Relaxed crystal structures

Sr3CoON2 (P4/mmm), relaxed in r2SCAN:
{"group": "P4/mmm", "cell": {"a": 3.778, "c": 8.893}, "sites": [["Sr", "1a", 0, 0, 0], ["Sr", "2h", 0.5, 0.5, 0.2824], ["Co", "1b", 0, 0, 0.5], ["O", "1c", 0.5, 0.5, 0], ["N", "2g", 0, 0, 0.3006]]}

CsCoO2 (Cmce), relaxed in r2SCAN:
{"group": "Cmce", "cell": {"a": 5.965, "b": 12.402, "c": 8.193}, "sites": [["Cs", "8f", 0, 0.3366, 0.0678], ["Co", "8f", 0, 0.043, 0.137], ["O", "8f", 0, 0.1029, 0.927], ["O", "8e", 0.25, 0.0815, 0.25]]}

BaCoO2 (Cmce), relaxed in r2SCAN:
{"group": "Cmce", "cell": {"a": 5.678, "b": 11.722, "c": 7.575}, "sites": [["Ba", "8f", 0, 0.3276, 0.0751], ["Co", "8f", 0, 0.0593, 0.1538], ["O", "8f", 0, 0.1034, 0.8982], ["O", "8e", 0.25, 0.1517, 0.25]]}

CsBaCoFeO4 (C2/m), relaxed in r2SCAN:
{"group": "C2/m", "cell": {"a": 11.649, "b": 5.986, "c": 7.876, "beta": 88.43}, "sites": [["Ba", "4i", 0.3235, 0, 0.0703], ["Cs", "4i", 0.1604, 0, 0.5594], ["Co", "4i", 0.0429, 0, 0.1451], ["Fe", "4i", 0.4392, 0, 0.6431], ["O", "4i", 0.1192, 0, 0.9175], ["O", "4i", 0.3997, 0, 0.4046], ["O", "8j", 0.1158, 0.2625, 0.2294]]}

Ba4Co2Fe2O11 (R-3m), relaxed in r2SCAN:
{"group": "R-3m", "cell": {"a": 5.68, "c": 29.032}, "sites": [["Ba", "3a", 0, 0, 0], ["Ba", "3b", 0, 0, 0.5], ["Ba", "6c", 0, 0, 0.2572], ["Co", "6c", 0, 0, 0.1085], ["Fe", "6c", 0, 0, 0.3713], ["O", "9e", 0.5, 0, 0], ["O", "18h", 0.1695, 0.8305, 0.0837], ["O", "6c", 0, 0, 0.168]]}

Sr4Co2Fe2O11 (R-3m), relaxed in r2SCAN:
{"group": "R-3m", "cell": {"a": 5.542, "c": 27.81}, "sites": [["Sr", "3a", 0, 0, 0], ["Sr", "3b", 0, 0, 0.5], ["Sr", "6c", 0, 0, 0.2603], ["Co", "6c", 0, 0, 0.1128], ["Fe", "6c", 0, 0, 0.3737], ["O", "9e", 0.5, 0, 0], ["O", "18h", 0.1705, 0.8295, 0.0856], ["O", "6c", 0, 0, 0.1747]]}

BaYCo2O5 (Pmma), relaxed in r2SCAN:
{"group": "Pmma", "cell": {"a": 7.797, "b": 3.88, "c": 7.446}, "sites": [["Ba", "2a", 0, 0, 0], ["Y", "2c", 0, 0, 0.5], ["Co", "2f", 0.25, 0.5, 0.2476], ["Co", "2f", 0.25, 0.5, 0.7284], ["O", "2f", 0.25, 0.5, 0.0041], ["O", "2e", 0.25, 0, 0.3125], ["O", "2e", 0.25, 0, 0.6898], ["O", "4j", 0.0041, 0.5, 0.3112]]}

Cs4Co2Fe2O9 (P-3), relaxed in r2SCAN:
{"group": "P-3", "cell": {"a": 5.791, "c": 12.312}, "sites": [["Cs", "2d", "2/3", "1/3", 0.0575], ["Cs", "2d", "2/3", "1/3", 0.3786], ["Fe", "2c", 0, 0, 0.1496], ["Co", "2d", "1/3", "2/3", 0.2455], ["O", "1a", 0, 0, 0], ["O", "2d", "1/3", "2/3", 0.3852], ["O", "6g", 0.2351, 0.34, 0.1911]]}
